Relaxed surfaces of Cu2Ti3O7 (P-1)

Miller indices refer to the conventional cell with roughly a = 8.7 Å, b = 3.8 Å, c = 9.1 Å, alpha = 90.0°, beta = 102.3°, gamma = 90.0°. A slab's termination, or an adsorbate's site, needn't be the most stable one. Unless it was free, the lattice is the bulk crystal's, which may come from another functional.

A (1-10) slab with NH3 added as an adsorbate (24 Cu, 3 H, 1 N, 84 O and 36 Ti atoms), relaxed in r2SCAN+U with the first 45 atoms held:
148
Lattice="9.5414 0 0 -3.9096 18.0579 0 0 0 25.0083" pbc="T T F"
O 6.431 2.509 6.314
O 4.495 11.518 6.309
O 7.704 0.068 6.746
O 5.824 9.084 6.735
O 0.278 1.252 7.03
O 3.518 2.862 6.954
Cu 1.974 1.872 7.052
Ti 8.06 2.235 7.059
O -0.859 3.977 7.148
O 7.185 6.524 7.109
Ti 6.1 11.314 7.055
O 1.567 11.889 7.087
O -2.817 13.035 7.126
O 5.197 15.574 7.076
O -1.645 10.332 7.182
Cu -0.031 11.133 7.245
Cu 2.386 4.224 7.445
Ti 5.535 17.457 7.42
O -0.233 7.709 7.537
Ti 7.543 8.494 7.456
O -2.218 16.77 7.535
O 4.931 0.494 7.632
O 3.007 9.49 7.63
Ti 5.151 2.549 7.682
Cu 1.367 8.627 7.66
Ti 3.146 11.584 7.678
Cu -0.606 17.656 7.659
Ti -0.684 5.714 7.813
Ti -2.579 14.748 7.835
O 4.472 6.963 8.083
Ti 4.617 8.831 8.132
O 2.469 15.952 8.051
Ti 2.608 17.805 8.138
O 5.574 4.353 8.178
O 3.66 13.373 8.19
O 1.186 5.425 8.327
Cu 2.737 6.441 8.325
Cu 0.779 15.298 8.25
O -0.845 14.526 8.412
Ti 4.087 14.994 8.54
O 7.185 1.819 8.64
Ti 6.043 5.977 8.56
O 5.279 10.822 8.66
O 6.668 8.284 9.045
O 4.669 17.304 9.023
O 7.976 5.649 9.371
Cu -0.376 13.044 9.384
O 5.976 14.687 9.355
O 4.863 2.298 9.69
Cu 1.474 4.114 9.666
O 2.926 11.32 9.697
O 4.345 8.872 10.122
O 2.372 17.897 10.116
O 0.068 11.611 10.44
Ti 6.674 2.02 10.528
O 5.753 6.25 10.496
Ti 4.735 11.042 10.52
O 3.781 15.275 10.501
O 1.978 2.63 10.614
O 7.177 3.648 10.926
Cu -1.528 10.872 10.899
O 5.201 12.667 10.924
O 3.455 0.194 10.997
Cu 0.387 1.871 11.031
Ti 6.243 8.273 10.979
O 1.497 9.221 10.986
Ti 4.283 17.294 10.969
Ti 1.734 11.325 11.127
O 8.295 1.091 11.213
Ti 3.677 2.274 11.166
Cu -0.107 8.377 11.248
O 6.377 10.127 11.243
Cu -2.059 17.401 11.246
O 2.952 6.621 11.258
Ti 5.643 14.474 11.327
O 1.03 15.655 11.304
Ti 7.597 5.439 11.38
O 7.831 7.533 11.516
Ti 3.081 8.476 11.518
Cu -0.604 14.875 11.48
O 5.877 16.554 11.497
Ti 1.137 17.505 11.529
O 4.124 4.08 11.578
Cu 1.315 5.877 11.599
O 2.149 13.105 11.612
O -2.198 14.116 11.882
O 5.542 1.476 12.005
Ti 4.592 5.705 11.981
O 3.574 10.497 12.008
Ti 2.651 14.739 12.021
O -0.28 5.145 12.068
O 4.983 7.877 12.381
O 3.05 16.909 12.393
O 6.401 5.437 12.811
Cu -1.693 12.632 12.833
O 4.471 14.457 12.811
O 3.345 2.061 13.135
Cu 0.159 3.706 13.118
O 1.343 11.082 13.135
O 2.656 8.455 13.457
O 0.76 17.519 13.469
O 4.046 5.924 13.843
Ti 3.281 10.764 13.942
O 2.167 14.957 13.911
Ti 5.243 1.746 13.963
O 0.62 2.219 14.084
Cu 8.538 1.442 14.245
Cu 6.585 10.293 14.166
O -1.405 11.313 14.168
O 5.67 3.372 14.314
O 3.75 12.384 14.312
Ti 4.71 7.91 14.366
O 4.851 9.779 14.426
Ti 2.789 16.975 14.385
O 6.851 0.783 14.453
Ti 2.361 1.998 14.656
Ti 0.459 10.994 14.682
Ti 6.175 5.153 14.826
Cu -1.586 8.109 14.841
Ti 4.163 14.199 14.814
O 6.315 7.255 14.878
O 4.387 16.264 14.901
Cu -3.531 17.162 14.852
Ti 1.791 8.241 15.046
O 0.013 9.026 14.968
Ti -0.127 17.34 15.045
O -1.918 18.047 14.976
Cu -2.611 12.505 15.052
Cu -0.189 5.61 15.266
O 1.427 6.407 15.327
Cu -2.207 14.869 15.322
O -0.513 15.483 15.278
O 4.117 1.183 15.412
O 2.593 3.712 15.377
O 7.752 4.859 15.431
Ti 3.222 5.425 15.444
O 2.137 10.21 15.399
O 0.642 12.734 15.387
O 5.809 13.875 15.538
Ti 1.227 14.458 15.547
O 3.5 7.661 15.77
O 1.579 16.715 15.792
O 4.825 5.224 16.197
O 2.939 14.2 16.19
N 0.766 14.633 17.707
H -0.214 14.635 17.96
H 1.181 15.516 17.987
H 1.241 13.891 18.209

A (1-10) slab (24 Cu, 84 O and 36 Ti atoms), relaxed in r2SCAN+U with the first 45 atoms held:
144
Lattice="9.5414 0 0 -3.9096 18.0579 0 0 0 25.0083" pbc="T T F"
O 6.431 2.509 6.314
O 4.495 11.518 6.309
O 7.704 0.068 6.746
O 5.824 9.084 6.735
O 0.278 1.252 7.03
O 3.518 2.862 6.954
Cu 1.974 1.872 7.052
Ti 8.06 2.235 7.059
O -0.859 3.977 7.148
O 7.185 6.524 7.109
Ti 6.1 11.314 7.055
O 1.567 11.889 7.087
O -2.817 13.035 7.126
O 5.197 15.574 7.076
O -1.645 10.332 7.182
Cu -0.031 11.133 7.245
Cu 2.386 4.224 7.445
Ti 5.535 17.457 7.42
O -0.233 7.709 7.537
Ti 7.543 8.494 7.456
O -2.218 16.77 7.535
O 4.931 0.494 7.632
O 3.007 9.49 7.63
Ti 5.151 2.549 7.682
Cu 1.367 8.627 7.66
Ti 3.146 11.584 7.678
Cu -0.606 17.656 7.659
Ti -0.684 5.714 7.813
Ti -2.579 14.748 7.835
O 4.472 6.963 8.083
Ti 4.617 8.831 8.132
O 2.469 15.952 8.051
Ti 2.608 17.805 8.138
O 5.574 4.353 8.178
O 3.66 13.373 8.19
O 1.186 5.425 8.327
Cu 2.737 6.441 8.325
Cu 0.779 15.298 8.25
O -0.845 14.526 8.412
Ti 4.087 14.994 8.54
O 7.185 1.819 8.64
Ti 6.043 5.977 8.56
O 5.279 10.822 8.66
O 6.668 8.284 9.045
O 4.669 17.304 9.023
O 7.976 5.648 9.371
Cu -0.376 13.041 9.38
O 5.977 14.689 9.357
O 4.86 2.298 9.695
Cu 1.476 4.117 9.669
O 2.925 11.313 9.695
O 4.345 8.872 10.123
O 2.369 17.9 10.119
O 0.067 11.609 10.439
Ti 6.669 2.021 10.527
O 5.751 6.25 10.496
Ti 4.734 11.042 10.52
O 3.785 15.277 10.493
O 1.978 2.636 10.624
O 7.173 3.647 10.926
Cu -1.528 10.873 10.901
O 5.202 12.67 10.922
O 3.452 0.197 11.008
Cu 0.388 1.876 11.036
Ti 6.242 8.275 10.979
O 1.497 9.22 10.992
Ti 4.285 17.303 10.966
Ti 1.731 11.311 11.126
O 8.296 1.095 11.214
Ti 3.677 2.28 11.174
O 6.376 10.128 11.24
O 2.951 6.624 11.267
Cu -0.107 8.376 11.252
Ti 5.649 14.472 11.331
O 1.032 15.658 11.291
Cu -2.062 17.406 11.253
Ti 7.597 5.44 11.379
O 7.83 7.531 11.514
Ti 3.086 8.478 11.527
Cu -0.602 14.876 11.468
O 5.875 16.555 11.499
Ti 1.133 17.507 11.541
O 4.124 4.082 11.586
Cu 1.314 5.879 11.605
O 2.154 13.104 11.579
O -2.193 14.118 11.881
O 5.542 1.475 12.013
Ti 4.593 5.71 11.986
O 3.577 10.501 12.009
Ti 2.658 14.73 11.979
O -0.281 5.143 12.067
O 4.983 7.88 12.383
O 3.048 16.911 12.387
O 6.401 5.439 12.81
Cu -1.689 12.635 12.833
O 4.467 14.454 12.811
O 3.349 2.061 13.149
Cu 0.163 3.712 13.128
O 1.353 11.103 13.135
O 2.661 8.471 13.462
O 0.749 17.506 13.484
O 4.05 5.931 13.847
Ti 3.284 10.775 13.946
O 2.142 14.933 13.866
Ti 5.239 1.757 13.966
O 0.63 2.227 14.095
Cu 6.591 10.309 14.176
O -1.4 11.326 14.173
Cu 8.547 1.454 14.253
O 5.665 3.378 14.317
O 3.753 12.398 14.326
Ti 4.712 7.922 14.373
O 4.857 9.79 14.424
Ti 2.81 17.005 14.368
O 6.859 0.8 14.455
Ti 2.365 2.003 14.672
Ti 0.471 11.037 14.693
Ti 6.179 5.167 14.826
Cu -1.581 8.125 14.845
Ti 4.176 14.202 14.823
Cu -3.519 17.153 14.846
O 6.321 7.264 14.874
O 4.395 16.258 14.875
O 0.02 9.043 14.971
O -1.906 18.039 14.971
Ti 1.785 8.257 15.051
Cu -2.596 12.528 15.058
Ti -0.118 17.352 15.088
Cu -0.181 5.616 15.261
O 1.431 6.42 15.321
O 4.13 1.178 15.431
O 2.604 3.718 15.378
O 7.76 4.863 15.415
Ti 3.227 5.439 15.449
O 2.143 10.23 15.397
O 0.643 12.774 15.357
Ti 1.268 14.516 15.448
O 5.81 13.888 15.547
Cu -2.188 14.878 15.456
O -0.492 15.5 15.477
O 3.504 7.667 15.771
O 1.623 16.682 15.761
O 4.832 5.235 16.197
O 2.895 14.241 16.191
